Relaxed structures from a DFT study of V on Si's site at the C core of the basal 30° Shockley partial in SiC (P63mc)

They can include metastable forms and reference structures, such as a clean host or a free molecule. Learned potentials proposed many of the starting structures, and made any amorphous part.

The defect in the dipole's cell (C448Si447V, charge -1, net moment 2 μB), relaxed in r2SCAN:
896
Lattice="19.1785 -20.1684 -0.681 18.2296 20.1684 0.7312 0 0 12.3107" pbc="T T T"
Si 11.855 0.228 0.042
Si 20.817 -2.199 0.13
C 15.399 -0.335 0.08
C 17.269 -17.957 0.193
Si 20.834 -17.331 0.197
C 20.885 -15.441 0.25
C 20.898 -5.354 0.241
Si 19.105 -4.729 0.229
C 19.055 -2.835 0.156
C 24.433 -2.799 0.183
Si 15.489 -2.222 0.194
Si 26.209 -2.136 0.195
C 15.551 -15.435 0.286
Si 19.112 -14.809 0.261
C 19.14 -12.913 0.291
C 24.5 -12.924 0.313
Si 15.584 -12.289 0.326
Si 20.925 -12.289 0.292
C 15.593 -10.406 0.327
C 20.932 -10.398 0.303
Si 17.37 -9.773 0.303
Si 22.714 -9.761 0.323
C 17.364 -7.883 0.285
C 22.707 -7.86 0.317
Si 15.584 -7.264 0.301
Si 20.919 -7.244 0.283
C 15.567 -5.384 0.274
Si 13.785 -4.766 0.322
Si 24.474 -4.695 0.277
C 13.752 -2.889 0.295
C 13.805 -12.905 0.366
C 10.257 -10.393 0.431
C 26.287 -10.401 0.382
Si 12.037 -9.776 0.379
Si 28.071 -9.767 0.448
C 12.034 -7.897 0.361
Si 10.253 -7.288 0.426
Si 26.285 -7.21 0.391
C 10.248 -5.423 0.436
C 26.281 -5.298 0.357
Si 10.248 -2.335 0.383
C 28.067 -7.853 0.475
Si 8.478 -4.789 0.507
Si 29.896 -4.698 0.542
C 31.674 -5.349 0.596
C 8.479 -2.916 0.554
C 29.941 -2.8 0.603
Si 8.653 0.237 0.634
C 3.218 -2.844 0.672
Si 4.998 -2.219 0.659
Si 31.754 -2.191 0.69
C 5.062 -0.325 0.762
C 31.88 -0.297 0.837
Si 3.32 0.314 0.785
Si 35.421 0.321 0.839
Si 30.143 0.344 0.91
C 3.421 2.205 0.875
Si 7.049 2.787 0.939
C 8.841 2.114 0.99
C 30.202 2.242 1.026
Si 33.739 2.845 0.962
C 7.087 4.688 0.995
Si 5.303 5.339 0.964
Si 7.112 7.861 1.038
Si 28.48 2.971 1.142
Si 10.696 5.293 1.113
Si 32.017 5.374 1.07
C 10.689 7.213 1.119
C 12.494 4.678 1.243
C 28.49 4.827 1.164
Si 26.709 5.42 1.24
C 26.708 7.296 1.233
Si 12.472 7.852 1.198
Si 28.487 7.904 1.174
C 12.464 9.755 1.212
Si 24.926 10.399 1.231
C 24.929 12.279 1.229
Si 12.473 12.923 1.246
C 24.999 2.252 1.314
Si 12.516 2.771 1.326
C 23.182 4.753 1.32
Si 16.074 5.344 1.316
Si 21.403 5.372 1.339
C 16.052 7.244 1.276
C 21.384 7.264 1.307
Si 17.826 7.874 1.299
Si 23.153 7.896 1.284
C 17.818 9.765 1.29
C 23.149 9.776 1.267
Si 14.248 10.389 1.258
Si 19.596 10.398 1.292
C 14.253 12.292 1.281
C 19.604 12.292 1.302
Si 17.828 12.915 1.309
Si 23.16 12.909 1.274
C 17.853 14.805 1.341
C 23.174 14.791 1.307
Si 16.082 15.438 1.339
Si 21.412 15.432 1.342
Si 25.074 0.353 1.435
C 14.337 2.183 1.408
C 19.707 2.215 1.422
Si 17.914 2.834 1.417
Si 23.223 2.865 1.369
C 17.865 4.725 1.351
C 16.132 17.334 1.401
Si 17.923 17.964 1.42
C 23.345 -0.297 1.523
Si 19.807 0.32 1.529
C 18.001 19.86 1.498
C 18.064 -0.323 1.568
Si 14.448 0.287 1.589
C 19.928 -17.958 1.722
Si 18.166 -17.328 1.74
C 16.4 -2.851 1.732
C 21.733 -2.823 1.692
Si 18.151 -2.211 1.683
Si 23.501 -2.181 1.687
C 12.665 -0.36 1.702
C 18.214 -15.439 1.794
Si 16.446 -14.806 1.825
Si 21.792 -14.814 1.798
C 21.817 -12.915 1.828
Si 18.251 -12.29 1.835
Si 23.606 -12.293 1.85
C 18.26 -10.403 1.841
Si 20.039 -9.768 1.838
C 14.696 -7.886 1.849
C 20.032 -7.872 1.824
Si 18.248 -7.253 1.817
C 18.229 -5.367 1.78
C 23.583 -5.334 1.818
Si 16.443 -4.741 1.794
Si 21.783 -4.717 1.774
C 27.208 -2.72 1.815
Si 12.833 -2.24 1.816
C 16.47 -12.914 1.856
Si 12.924 -12.276 1.916
C 12.928 -10.401 1.909
C 23.609 -10.395 1.868
Si 14.703 -9.773 1.869
Si 25.394 -9.759 1.912
C 25.388 -7.846 1.918
Si 12.914 -7.271 1.889
Si 23.598 -7.229 1.86
C 12.897 -5.393 1.876
Si 27.192 -4.653 1.902
Si 9.364 -9.776 1.98
C 9.362 -7.903 1.97
Si 7.59 -7.277 2.03
Si 28.966 -7.223 2.032
C 28.976 -5.316 2.05
Si 11.118 -4.767 1.959
C 11.074 -2.854 1.98
C 7.596 -5.405 2.057
Si 5.839 -4.75 2.113
Si 7.662 -2.26 2.133
Si 29.052 -2.159 2.144
Si 32.582 -4.722 2.159
C 5.872 -2.857 2.174
C 32.633 -2.824 2.228
Si 2.348 -2.208 2.222
C 7.804 -0.368 2.224
Si 34.432 -2.201 2.268
C 2.415 -0.313 2.301
Si 0.666 0.319 2.32
Si 6.017 0.287 2.291
Si 27.636 0.55 2.347
C 34.521 -0.306 2.367
Si 32.763 0.329 2.403
C 6.12 2.177 2.447
Si 4.342 2.821 2.431
C 29.275 -0.293 2.455
C 32.845 2.219 2.496
C 4.392 4.715 2.487
Si 9.779 2.724 2.612
Si 31.092 2.861 2.567
C 9.789 4.647 2.62
C 31.125 4.749 2.615
Si 8.001 5.309 2.556
C 8.007 7.224 2.582
Si 9.793 7.849 2.648
C 27.62 2.369 2.705
Si 29.369 5.418 2.695
C 29.376 7.294 2.705
C 9.786 9.758 2.676
Si 11.569 10.394 2.741
Si 25.851 2.918 2.824
C 25.827 4.791 2.797
Si 13.392 5.324 2.784
Si 24.053 5.397 2.843
C 13.374 7.231 2.751
C 18.721 7.255 2.845
C 24.042 7.281 2.821
Si 15.153 7.864 2.803
Si 20.493 7.884 2.843
Si 25.817 7.903 2.778
C 15.144 9.759 2.803
C 20.486 9.77 2.829
C 25.815 9.775 2.762
Si 16.925 10.393 2.827
Si 22.262 10.402 2.811
C 11.569 12.303 2.77
C 16.932 12.291 2.842
C 22.268 12.29 2.815
Si 15.153 12.915 2.83
Si 20.496 12.915 2.842
C 11.604 2.133 2.877
C 22.358 2.23 2.927
Si 15.236 2.819 2.934
Si 20.576 2.847 2.947
C 15.19 4.712 2.855
C 20.528 4.736 2.889
Si 18.744 5.359 2.883
C 15.179 14.808 2.862
C 20.517 14.802 2.874
Si 18.75 15.436 2.89
C 18.794 17.33 2.949
C 26.055 -0.247 2.989
Si 22.448 0.335 3.043
C 17.039 2.205 2.966
C 15.412 -0.338 3.121
C 20.705 -0.312 3.087
Si 17.152 0.308 3.08
C 19.055 -2.835 3.236
Si 20.816 -2.199 3.21
C 17.269 -17.957 3.27
Si 20.835 -17.332 3.273
C 20.886 -15.441 3.327
Si 19.113 -14.809 3.338
C 15.566 -5.381 3.348
C 20.898 -5.354 3.32
Si 19.106 -4.729 3.307
C 13.75 -2.874 3.34
C 24.45 -2.787 3.26
Si 15.495 -2.225 3.257
Si 26.237 -2.117 3.279
Si 11.796 0.248 3.283
C 15.552 -15.435 3.363
C 13.806 -12.905 3.443
C 19.14 -12.914 3.369
C 24.498 -12.922 3.391
Si 15.585 -12.289 3.403
Si 20.925 -12.289 3.369
C 15.593 -10.406 3.402
C 20.932 -10.398 3.38
Si 17.369 -9.773 3.38
Si 22.714 -9.762 3.4
C 12.033 -7.898 3.439
C 17.364 -7.882 3.361
C 22.706 -7.862 3.394
Si 15.584 -7.262 3.378
Si 20.919 -7.244 3.362
C 26.284 -5.298 3.433
Si 13.785 -4.761 3.39
Si 24.48 -4.689 3.354
C 10.256 -10.392 3.51
C 26.287 -10.401 3.46
Si 12.036 -9.776 3.456
Si 28.071 -9.766 3.525
Si 10.253 -7.288 3.495
Si 26.285 -7.21 3.467
C 10.248 -5.421 3.506
C 28.067 -7.853 3.552
Si 8.478 -4.791 3.595
Si 29.894 -4.699 3.625
Si 10.234 -2.32 3.615
C 31.673 -5.349 3.674
C 8.475 -2.919 3.66
C 3.219 -2.844 3.744
C 29.936 -2.802 3.693
Si 5 -2.22 3.73
Si 31.749 -2.187 3.775
C 5.077 -0.325 3.806
Si 3.327 0.313 3.842
C 31.86 -0.293 3.934
Si 8.592 0.261 3.855
Si 35.423 0.321 3.918
Si 30.102 0.352 4.005
C 3.424 2.204 3.95
Si 7.036 2.803 4.023
Si 33.739 2.846 4.039
Si 5.299 5.344 4.042
C 8.81 2.14 4.082
C 30.205 2.24 4.11
C 7.08 4.697 4.073
Si 32.018 5.374 4.148
Si 7.111 7.861 4.116
C 10.218 -0.507 4.16
Si 28.474 2.928 4.229
C 28.486 4.802 4.245
Si 10.7 5.298 4.189
C 10.69 7.216 4.195
C 12.503 4.692 4.314
Si 26.711 5.415 4.319
C 26.709 7.293 4.311
Si 12.473 7.855 4.274
Si 28.486 7.906 4.253
C 12.464 9.757 4.288
C 23.149 9.776 4.345
Si 14.249 10.39 4.335
Si 24.926 10.4 4.309
C 24.929 12.28 4.307
Si 12.472 12.923 4.324
C 24.999 2.262 4.388
Si 12.536 2.795 4.404
Si 23.223 2.866 4.444
C 17.865 4.725 4.428
C 23.182 4.754 4.397
Si 16.075 5.347 4.394
Si 21.403 5.372 4.416
C 16.052 7.246 4.353
C 21.383 7.265 4.385
Si 17.827 7.875 4.377
Si 23.153 7.897 4.361
C 17.818 9.765 4.368
Si 19.596 10.399 4.37
C 14.253 12.292 4.358
C 19.604 12.292 4.38
Si 17.828 12.915 4.387
Si 23.16 12.91 4.351
C 17.853 14.805 4.42
C 23.174 14.792 4.381
Si 16.082 15.438 4.417
Si 21.411 15.432 4.418
Si 25.113 0.37 4.496
C 14.36 2.192 4.479
C 19.707 2.215 4.501
Si 17.915 2.834 4.496
C 16.133 17.334 4.479
Si 17.923 17.964 4.498
C 18.053 -0.321 4.645
C 23.365 -0.288 4.584
Si 14.543 0.294 4.649
Si 19.802 0.319 4.607
C 18.002 19.859 4.579
C 12.852 -0.367 4.723
C 19.932 -17.96 4.799
Si 18.167 -17.33 4.818
C 16.391 -2.846 4.808
C 21.736 -2.82 4.768
Si 18.146 -2.209 4.76
Si 23.506 -2.173 4.76
C 18.215 -15.44 4.872
Si 16.446 -14.806 4.903
Si 21.789 -14.811 4.876
C 16.47 -12.913 4.934
C 21.816 -12.913 4.906
Si 18.251 -12.29 4.913
Si 23.605 -12.292 4.928
C 18.26 -10.403 4.918
C 23.609 -10.394 4.946
Si 14.707 -9.777 4.947
Si 20.038 -9.768 4.916
C 14.706 -7.896 4.927
C 20.031 -7.872 4.902
Si 18.247 -7.253 4.895
Si 23.598 -7.229 4.936
C 18.225 -5.366 4.858
C 23.584 -5.334 4.892
Si 16.438 -4.738 4.872
Si 21.785 -4.716 4.851
C 27.199 -2.73 4.896
Si 12.881 -2.258 4.886
Si 12.924 -12.275 4.993
C 12.929 -10.399 4.987
Si 25.394 -9.757 4.989
C 9.365 -7.892 5.049
C 25.389 -7.845 4.995
Si 12.93 -7.287 4.965
C 12.929 -5.423 4.95
Si 11.157 -4.834 5.031
Si 27.189 -4.657 4.981
C 11.172 -3.006 5.04
Si 9.366 -9.77 5.058
Si 7.589 -7.277 5.109
Si 28.965 -7.224 5.11
C 7.591 -5.405 5.136
C 28.974 -5.32 5.129
Si 5.832 -4.754 5.192
Si 32.584 -4.723 5.236
Si 7.608 -2.248 5.214
Si 29.023 -2.147 5.223
C 5.846 -2.868 5.253
C 32.637 -2.827 5.304
Si 2.356 -2.208 5.3
Si 34.434 -2.201 5.344
C 7.618 -0.355 5.315
C 2.437 -0.312 5.378
C 34.527 -0.306 5.442
Si 0.675 0.318 5.398
Si 5.932 0.304 5.38
C 29.162 -0.262 5.516
Si 32.774 0.331 5.472
C 6.097 2.192 5.525
Si 4.333 2.832 5.511
C 32.848 2.22 5.574
Si 31.096 2.863 5.641
C 4.385 4.723 5.565
Si 8.002 5.312 5.634
Si 9.803 2.741 5.679
C 9.795 4.658 5.695
C 31.126 4.751 5.692
C 8.007 7.226 5.66
Si 9.793 7.852 5.726
C 27.591 2.373 5.778
Si 29.371 5.42 5.764
C 13.376 7.24 5.827
C 29.377 7.295 5.78
C 9.786 9.76 5.753
C 25.816 9.778 5.839
Si 11.569 10.394 5.819
C 11.57 12.302 5.848
C 10.254 -0.506 5.902
C 11.641 2.16 5.927
Si 25.837 2.929 5.899
C 15.19 4.718 5.934
C 25.821 4.797 5.877
Si 13.394 5.337 5.862
Si 24.05 5.4 5.921
C 18.721 7.255 5.923
C 24.041 7.284 5.898
Si 15.154 7.867 5.881
Si 20.493 7.884 5.921
Si 25.817 7.904 5.855
C 15.145 9.761 5.88
C 20.486 9.77 5.907
Si 16.926 10.394 5.905
Si 22.262 10.403 5.889
C 16.933 12.292 5.92
C 22.269 12.292 5.893
Si 15.154 12.915 5.907
Si 20.497 12.916 5.92
C 15.18 14.808 5.94
C 25.949 -0.284 6.045
C 17.04 2.208 6.046
C 22.361 2.23 6.004
Si 15.235 2.824 6.017
Si 20.577 2.846 6.025
C 20.528 4.736 5.967
Si 18.743 5.359 5.961
C 20.519 14.803 5.952
Si 18.752 15.437 5.968
C 18.798 17.332 6.027
Si 22.457 0.335 6.111
Si 27.59 0.554 6.141
C 15.421 -0.328 6.22
C 20.71 -0.311 6.162
Si 11.894 0.265 6.184
Si 17.155 0.311 6.173
C 17.269 -17.957 6.348
C 19.055 -2.834 6.312
C 24.433 -2.799 6.339
Si 15.496 -2.216 6.345
Si 20.818 -2.199 6.286
Si 20.835 -17.332 6.352
C 15.551 -15.435 6.442
C 20.886 -15.441 6.405
Si 19.113 -14.809 6.416
C 19.14 -12.914 6.447
Si 20.925 -12.289 6.447
C 17.363 -7.881 6.44
Si 20.919 -7.243 6.439
C 15.566 -5.38 6.428
C 20.898 -5.353 6.397
Si 19.106 -4.728 6.384
Si 24.474 -4.695 6.432
C 13.752 -2.873 6.43
Si 26.209 -2.136 6.351
C 13.805 -12.905 6.521
C 24.499 -12.923 6.468
Si 15.584 -12.288 6.482
C 15.593 -10.405 6.482
C 20.932 -10.398 6.458
C 26.286 -10.398 6.537
Si 12.037 -9.774 6.535
Si 17.369 -9.772 6.458
Si 22.714 -9.761 6.478
C 12.033 -7.894 6.517
C 22.707 -7.86 6.472
Si 15.583 -7.261 6.456
Si 26.285 -7.21 6.546
C 26.281 -5.298 6.513
Si 13.785 -4.755 6.47
Si 10.26 -2.304 6.513
C 10.257 -10.392 6.587
Si 28.071 -9.766 6.603
C 28.067 -7.853 6.63
Si 10.255 -7.281 6.582
C 10.253 -5.41 6.59
Si 8.484 -4.78 6.662
Si 29.896 -4.698 6.698
C 8.493 -2.903 6.705
C 31.674 -5.349 6.751
C 3.221 -2.843 6.827
C 29.94 -2.801 6.759
Si 5.003 -2.219 6.816
Si 31.754 -2.191 6.845
Si 8.68 0.254 6.764
C 5.078 -0.325 6.917
Si 3.329 0.313 6.94
C 31.88 -0.297 6.993
Si 35.421 0.321 6.995
C 3.424 2.204 7.031
Si 30.142 0.344 7.066
C 8.84 2.127 7.136
Si 7.05 2.791 7.091
Si 33.739 2.845 7.117
C 7.085 4.692 7.149
Si 5.302 5.34 7.119
C 30.202 2.242 7.181
Si 32.017 5.374 7.226
Si 7.11 7.865 7.193
Si 28.48 2.971 7.297
C 28.49 4.827 7.319
Si 10.696 5.306 7.27
C 10.688 7.222 7.273
Si 28.487 7.904 7.33
C 12.502 4.713 7.385
Si 26.709 5.42 7.396
C 16.051 7.247 7.432
C 26.708 7.297 7.388
Si 12.473 7.855 7.353
Si 23.153 7.897 7.439
C 12.465 9.757 7.367
C 17.818 9.766 7.446
C 23.149 9.776 7.423
Si 14.249 10.39 7.414
Si 19.596 10.399 7.448
Si 24.926 10.399 7.386
C 14.254 12.292 7.436
C 24.928 12.279 7.384
Si 12.473 12.923 7.402
Si 23.16 12.91 7.43
C 24.998 2.252 7.47
Si 12.52 2.815 7.476
Si 23.222 2.865 7.525
C 17.864 4.726 7.507
C 23.182 4.753 7.476
Si 16.073 5.347 7.474
Si 21.402 5.372 7.495
C 21.383 7.264 7.463
Si 17.826 7.875 7.455
C 19.604 12.293 7.457
Si 17.828 12.915 7.464
C 17.853 14.805 7.497
C 23.175 14.792 7.463
Si 16.082 15.438 7.495
Si 21.412 15.432 7.497
Si 25.073 0.353 7.591
C 14.344 2.199 7.556
C 19.707 2.216 7.579
Si 17.915 2.835 7.575
C 16.132 17.334 7.557
Si 17.923 17.964 7.576
C 12.739 -0.358 7.742
C 18.061 -0.321 7.726
C 23.344 -0.297 7.68
Si 14.464 0.297 7.727
Si 19.805 0.32 7.687
C 18.001 19.859 7.654
C 21.732 -2.822 7.849
Si 18.149 -2.209 7.839
Si 23.501 -2.181 7.843
C 19.93 -17.959 7.877
Si 18.167 -17.329 7.895
C 18.214 -15.44 7.949
C 18.227 -5.366 7.936
Si 16.441 -4.738 7.949
Si 21.782 -4.717 7.93
C 16.397 -2.847 7.887
Si 16.446 -14.806 7.98
Si 21.792 -14.815 7.953
C 16.471 -12.914 8.011
C 21.817 -12.915 7.984
Si 18.251 -12.29 7.991
Si 23.605 -12.292 8.005
C 18.26 -10.403 7.996
C 23.609 -10.394 8.023
Si 14.702 -9.771 8.024
Si 20.039 -9.767 7.994
C 14.695 -7.882 8.004
C 20.032 -7.872 7.98
Si 12.913 -7.262 8.043
Si 18.248 -7.252 7.972
Si 23.598 -7.229 8.015
C 12.895 -5.379 8.027
C 23.583 -5.333 7.974
C 27.208 -2.72 7.97
Si 12.842 -2.206 7.963
Si 12.924 -12.275 8.071
C 12.928 -10.399 8.064
Si 9.365 -9.774 8.134
Si 25.393 -9.758 8.067
C 9.363 -7.9 8.124
C 25.388 -7.845 8.074
Si 11.118 -4.742 8.114
Si 27.192 -4.653 8.058
C 11.073 -2.809 8.133
Si 7.59 -7.275 8.183
Si 28.966 -7.223 8.187
C 7.599 -5.402 8.208
C 28.976 -5.316 8.205
Si 5.843 -4.747 8.268
Si 32.582 -4.722 8.315
C 5.88 -2.854 8.328
Si 7.676 -2.256 8.29
Si 29.052 -2.159 8.299
C 32.633 -2.824 8.383
Si 2.35 -2.208 8.377
Si 34.432 -2.201 8.423
C 7.843 -0.365 8.374
Si 6.039 0.289 8.447
C 2.419 -0.313 8.454
C 34.52 -0.306 8.522
Si 0.668 0.319 8.475
Si 27.635 0.55 8.502
C 29.274 -0.293 8.61
Si 32.762 0.329 8.558
C 6.125 2.178 8.601
Si 4.346 2.82 8.586
C 4.392 4.715 8.643
C 32.845 2.219 8.652
Si 31.092 2.861 8.722
Si 7.994 5.323 8.712
C 8.001 7.234 8.737
Si 9.776 2.752 8.755
C 9.771 4.674 8.771
C 31.125 4.749 8.771
Si 9.79 7.852 8.804
C 9.786 9.76 8.832
C 27.62 2.369 8.86
Si 13.39 5.329 8.943
Si 29.37 5.418 8.85
C 13.374 7.236 8.909
C 29.376 7.295 8.86
Si 25.817 7.904 8.934
C 25.815 9.776 8.917
Si 11.569 10.393 8.897
C 11.57 12.303 8.925
C 11.583 2.269 8.977
Si 25.851 2.918 8.979
C 15.188 4.713 9.013
C 20.527 4.736 9.045
C 25.827 4.791 8.953
Si 18.742 5.359 9.04
Si 24.053 5.397 8.999
C 18.72 7.255 9.001
C 24.043 7.282 8.976
Si 15.152 7.865 8.96
Si 20.492 7.884 8.999
C 15.144 9.76 8.959
C 20.486 9.77 8.985
Si 16.925 10.394 8.982
Si 22.262 10.403 8.967
C 16.932 12.292 8.998
C 22.268 12.291 8.971
Si 15.153 12.915 8.985
Si 20.496 12.915 8.997
C 15.179 14.808 9.018
C 20.517 14.802 9.03
Si 18.751 15.436 9.046
C 26.055 -0.247 9.144
C 17.036 2.205 9.122
C 22.357 2.23 9.083
Si 15.23 2.816 9.091
Si 20.575 2.847 9.104
C 18.796 17.33 9.104
C 20.701 -0.311 9.245
Si 17.141 0.307 9.241
Si 22.445 0.335 9.199
C 15.401 -0.337 9.279
C 17.269 -17.957 9.425
Si 20.836 -17.333 9.428
C 19.052 -2.835 9.393
C 24.45 -2.786 9.415
Si 15.486 -2.221 9.413
Si 20.814 -2.199 9.366
Si 26.236 -2.117 9.434
V 11.706 0.285 9.389
C 15.552 -15.435 9.519
C 20.886 -15.441 9.482
Si 19.113 -14.809 9.493
C 19.14 -12.914 9.524
C 24.496 -12.92 9.547
Si 20.925 -12.289 9.524
C 20.932 -10.398 9.535
Si 17.369 -9.772 9.535
C 17.363 -7.881 9.516
C 22.706 -7.861 9.55
Si 15.583 -7.26 9.533
Si 20.918 -7.244 9.517
C 15.565 -5.379 9.503
C 20.897 -5.354 9.476
Si 13.783 -4.754 9.543
Si 19.104 -4.728 9.463
Si 24.48 -4.689 9.509
C 13.744 -2.872 9.493
C 13.806 -12.905 9.598
Si 15.585 -12.288 9.557
C 15.593 -10.405 9.556
C 26.286 -10.399 9.616
Si 12.037 -9.774 9.61
Si 22.714 -9.762 9.556
C 12.034 -7.895 9.593
Si 10.254 -7.284 9.647
Si 26.285 -7.21 9.623
C 26.283 -5.298 9.589
C 10.257 -10.391 9.664
Si 28.071 -9.766 9.681
C 28.067 -7.853 9.708
C 10.25 -5.417 9.657
Si 8.479 -4.789 9.75
C 31.673 -5.35 9.83
Si 29.894 -4.699 9.78
C 8.473 -2.924 9.816
C 29.937 -2.802 9.849
Si 10.23 -2.294 9.806
C 3.221 -2.843 9.898
Si 5.004 -2.219 9.885
Si 31.749 -2.187 9.93
C 5.082 -0.324 9.957
Si 3.331 0.313 9.995
Si 8.608 0.262 10.037
C 31.86 -0.293 10.089
Si 35.423 0.321 10.072
C 3.426 2.204 10.105
Si 30.102 0.352 10.161
C 8.811 2.15 10.235
Si 7.038 2.805 10.178
Si 33.739 2.846 10.194
C 7.077 4.702 10.229
Si 5.298 5.345 10.198
C 30.205 2.24 10.265
Si 10.696 5.297 10.343
Si 32.018 5.374 10.303
Si 7.109 7.864 10.272
Si 28.474 2.928 10.384
C 28.486 4.802 10.4
C 10.688 7.216 10.351
Si 12.472 7.852 10.433
Si 28.487 7.907 10.408
C 12.464 9.756 10.445
C 10.163 -0.547 10.489
C 24.998 2.262 10.544
Si 12.52 2.779 10.536
C 12.501 4.693 10.476
Si 26.711 5.415 10.474
C 16.051 7.244 10.511
C 21.384 7.265 10.54
C 26.709 7.294 10.466
Si 17.825 7.874 10.533
Si 23.153 7.897 10.516
C 17.818 9.765 10.523
C 23.15 9.776 10.5
Si 14.248 10.389 10.491
Si 19.596 10.398 10.525
Si 24.927 10.4 10.463
C 14.253 12.292 10.514
C 19.604 12.292 10.535
C 24.929 12.281 10.46
Si 12.472 12.923 10.48
Si 17.828 12.915 10.542
Si 23.16 12.911 10.505
C 23.176 14.793 10.536
C 14.345 2.18 10.631
Si 23.223 2.866 10.599
C 17.863 4.724 10.585
C 23.182 4.754 10.552
Si 16.071 5.344 10.552
Si 21.403 5.373 10.571
C 17.853 14.805 10.575
Si 16.082 15.438 10.573
Si 21.413 15.433 10.572
C 16.133 17.334 10.634
C 23.365 -0.288 10.739
Si 25.113 0.37 10.651
C 19.703 2.215 10.657
Si 17.91 2.832 10.653
Si 17.924 17.964 10.653
C 18.002 19.859 10.732
C 18.043 -0.322 10.805
Si 14.493 0.273 10.805
Si 19.795 0.319 10.765
C 21.736 -2.82 10.923
Si 18.141 -2.209 10.917
Si 23.506 -2.173 10.915
C 19.932 -17.96 10.954
Si 18.167 -17.33 10.973
C 18.214 -15.44 11.027
Si 21.788 -14.81 11.032
Si 18.246 -7.253 11.05
C 18.224 -5.366 11.014
C 23.584 -5.334 11.048
Si 16.436 -4.738 11.027
Si 21.784 -4.716 11.006
C 16.385 -2.846 10.966
C 12.845 -0.435 10.971
Si 16.446 -14.806 11.058
C 16.47 -12.913 11.089
C 21.815 -12.912 11.062
Si 12.924 -12.275 11.148
Si 18.251 -12.29 11.068
Si 23.605 -12.292 11.084
C 12.929 -10.399 11.142
C 18.26 -10.403 11.073
C 23.609 -10.394 11.102
Si 14.707 -9.778 11.102
Si 20.038 -9.768 11.071
Si 25.393 -9.758 11.146
C 14.707 -7.897 11.082
C 20.03 -7.872 11.057
Si 12.931 -7.287 11.12
Si 23.598 -7.229 11.091
C 12.93 -5.425 11.106
Si 27.189 -4.657 11.136
C 27.199 -2.73 11.051
Si 12.875 -2.273 11.061
Si 9.366 -9.771 11.212
C 9.365 -7.893 11.202
C 25.388 -7.845 11.152
Si 11.154 -4.841 11.189
C 11.166 -3.023 11.214
Si 7.589 -7.278 11.263
Si 28.965 -7.225 11.265
C 7.59 -5.409 11.29
C 28.974 -5.32 11.284
Si 5.832 -4.753 11.347
Si 32.584 -4.723 11.391
C 5.844 -2.868 11.409
Si 7.607 -2.244 11.369
Si 29.023 -2.147 11.378
C 32.638 -2.827 11.459
Si 2.356 -2.208 11.454
Si 34.435 -2.201 11.499
C 7.596 -0.35 11.486
C 2.436 -0.312 11.53
Si 5.922 0.308 11.539
C 34.527 -0.306 11.597
Si 0.675 0.318 11.551
Si 32.774 0.331 11.627
C 29.162 -0.262 11.671
C 6.096 2.194 11.682
C 32.848 2.22 11.729
Si 4.332 2.834 11.667
C 4.384 4.724 11.721
Si 9.797 2.732 11.834
Si 31.096 2.863 11.796
C 31.126 4.751 11.847
Si 8.002 5.31 11.788
C 8.006 7.225 11.815
C 27.591 2.373 11.933
C 9.793 4.652 11.852
Si 29.371 5.421 11.919
C 29.377 7.296 11.935
Si 9.793 7.849 11.881
C 9.786 9.758 11.91
C 25.821 4.798 12.032
Si 13.388 5.321 12.021
C 13.373 7.23 11.988
Si 15.152 7.863 12.038
Si 25.817 7.904 12.01
C 15.143 9.759 12.036
C 25.816 9.778 11.994
Si 11.569 10.393 11.975
Si 22.262 10.403 12.044
C 11.569 12.302 12.003
C 22.269 12.292 12.048
C 11.627 2.137 12.081
Si 25.837 2.929 12.054
C 15.186 4.708 12.092
C 20.528 4.735 12.122
Si 18.744 5.358 12.116
Si 24.05 5.4 12.076
C 18.721 7.255 12.078
C 24.042 7.284 12.053
Si 20.493 7.884 12.077
C 20.486 9.77 12.062
Si 16.925 10.393 12.06
C 16.932 12.291 12.075
Si 15.153 12.915 12.063
Si 20.497 12.916 12.075
C 15.18 14.807 12.095
C 20.519 14.803 12.107
Si 18.752 15.437 12.123
C 10.212 -0.541 12.161
C 25.949 -0.284 12.2
C 17.032 2.204 12.203
C 22.361 2.23 12.159
Si 15.224 2.81 12.167
Si 20.577 2.846 12.18
C 18.798 17.332 12.182
C 20.71 -0.312 12.316
Si 17.14 0.307 12.334
Si 22.457 0.335 12.266
Si 27.59 0.554 12.296
